Relaxed structures: β-Al0.25Ga1.75O3/β-AlIn0.5Ga0.5O3 on β-AlIn0.5Ga0.5O3(001)

Each layer is strained to the substrate's lattice, and an alloy is one ordered cell. In a superlattice, the layers' middles were held while the interfaces relaxed.

Bulk beta-Al0.25Ga1.75O3, strained in its (001) plane (Al0.25Ga1.75O3), relaxed in r2SCAN:
{"group": "Pm", "cell": {"a": 5.74, "b": 3.068, "c": 12.318, "beta": 102.68}, "sites": [["Al", "1a", 0.3445, 0, 0.6588], ["Ga", "1a", 0.2981, 0, 0.0868], ["Ga", "1a", 0.6545, 0, 0.3432], ["Ga", "1a", 0.7024, 0, 0.9099], ["Ga", "1b", 0.1562, 0.5, 0.8387], ["Ga", "1b", 0.2034, 0.5, 0.4168], ["Ga", "1b", 0.7953, 0.5, 0.5908], ["Ga", "1b", 0.846, 0.5, 0.1591], ["O", "1a", 0.0537, 0, 0.1606], ["O", "1a", 0.2411, 0, 0.503], ["O", "1a", 0.3928, 0, 0.8201], ["O", "1a", 0.6089, 0, 0.1747], ["O", "1a", 0.7616, 0, 0.5049], ["O", "1a", 0.9467, 0, 0.8357], ["O", "1b", 0.1134, 0.5, 0.6724], ["O", "1b", 0.2627, 0.5, 0.0008], ["O", "1b", 0.4452, 0.5, 0.3408], ["O", "1b", 0.5425, 0.5, 0.6598], ["O", "1b", 0.7382, 0.5, 0.9957], ["O", "1b", 0.8929, 0.5, 0.3275]]}

A superlattice of the two layers (13 Al, 22 Ga, 5 In and 60 O atoms), relaxed in r2SCAN:
100
Lattice="12.395 0 0 0 3.068 0 5.6962 0 28.1547" pbc="T T T"
O 1.764 0 0.487
O 8.048 1.534 0.704
Ga 10.999 0 1.137
Ga 4.881 1.534 1.238
O 5.898 0 1.456
O 11.969 1.534 1.465
Ga 1.524 1.534 1.667
Al 7.745 0 1.797
O 9.582 0 2.386
O 3.429 1.534 2.41
O 1.364 0 3.125
O 7.559 1.534 3.129
Ga 3.255 0 3.825
Ga 9.457 1.534 3.805
O 5.208 0 4.121
O 11.368 1.534 4.132
Ga 12.362 0 4.389
Ga 6.205 1.534 4.427
O 9.109 0 4.947
O 2.965 1.534 4.984
O 12.829 0 6.16
O 6.608 1.534 6.219
Ga 9.581 0 6.721
Ga 3.46 1.534 6.753
O 4.461 0 7.023
O 10.574 1.534 6.999
Al 6.318 0 7.315
Ga 12.521 1.534 7.308
O 8.159 0 7.944
O 2.043 1.534 7.985
O 12.359 0 8.714
O 6.143 1.534 8.677
Ga 14.275 0 9.399
Ga 8.03 1.534 9.363
O 3.808 0 9.702
O 9.962 1.534 9.673
Ga 10.949 0 9.952
Ga 4.816 1.534 10.015
O 7.678 0 10.508
O 13.993 1.534 10.554
O 11.373 0 11.729
O 5.262 1.534 11.819
Ga 8.14 0 12.288
Ga 14.546 1.534 12.295
O 9.118 1.534 12.518
O 3.139 0 12.66
Ga 11.015 1.534 12.858
Al 5.031 0 12.953
O 13.045 1.534 13.415
O 6.836 0 13.625
O 10.79 0 14.269
O 4.929 1.534 14.322
In 12.904 0 14.924
Al 6.751 1.534 15.051
O 8.62 1.534 15.275
O 14.989 0 15.386
Al 9.508 0 15.568
Ga 3.588 1.534 15.603
O 6.526 0 16.186
O 12.403 1.534 16.22
O 9.884 0 17.31
O 4.145 1.534 17.327
Ga 12.997 1.534 17.908
Al 6.929 0 17.954
O 13.96 0 18.229
O 7.811 1.534 18.192
Al 9.643 1.534 18.437
In 16.09 0 18.662
O 11.527 1.534 19.031
O 5.766 0 19.352
O 9.448 0 19.868
O 16.082 1.534 20.189
In 11.519 0 20.558
Al 5.571 1.534 20.784
O 13.649 0 20.991
O 7.402 1.534 21.028
Al 8.269 0 21.258
Ga 14.619 1.534 21.324
O 5.302 0 21.903
O 11.131 1.534 21.894
O 8.638 0 23.014
O 15.204 1.534 23.023
Ga 11.716 1.534 23.592
Al 5.671 0 23.658
O 12.682 0 23.896
O 6.544 1.534 23.904
Al 8.391 1.534 24.141
In 14.776 0 24.356
O 10.267 1.534 24.759
O 16.876 0 25.022
O 8.196 0 25.575
O 14.79 1.534 25.881
In 10.273 0 26.319
Al 16.676 1.534 26.397
O 12.425 0 26.666
O 6.108 1.534 26.72
Al 6.99 0 26.919
Ga 13.361 1.534 27.088
O 16.36 0 27.49
O 9.966 1.534 27.679
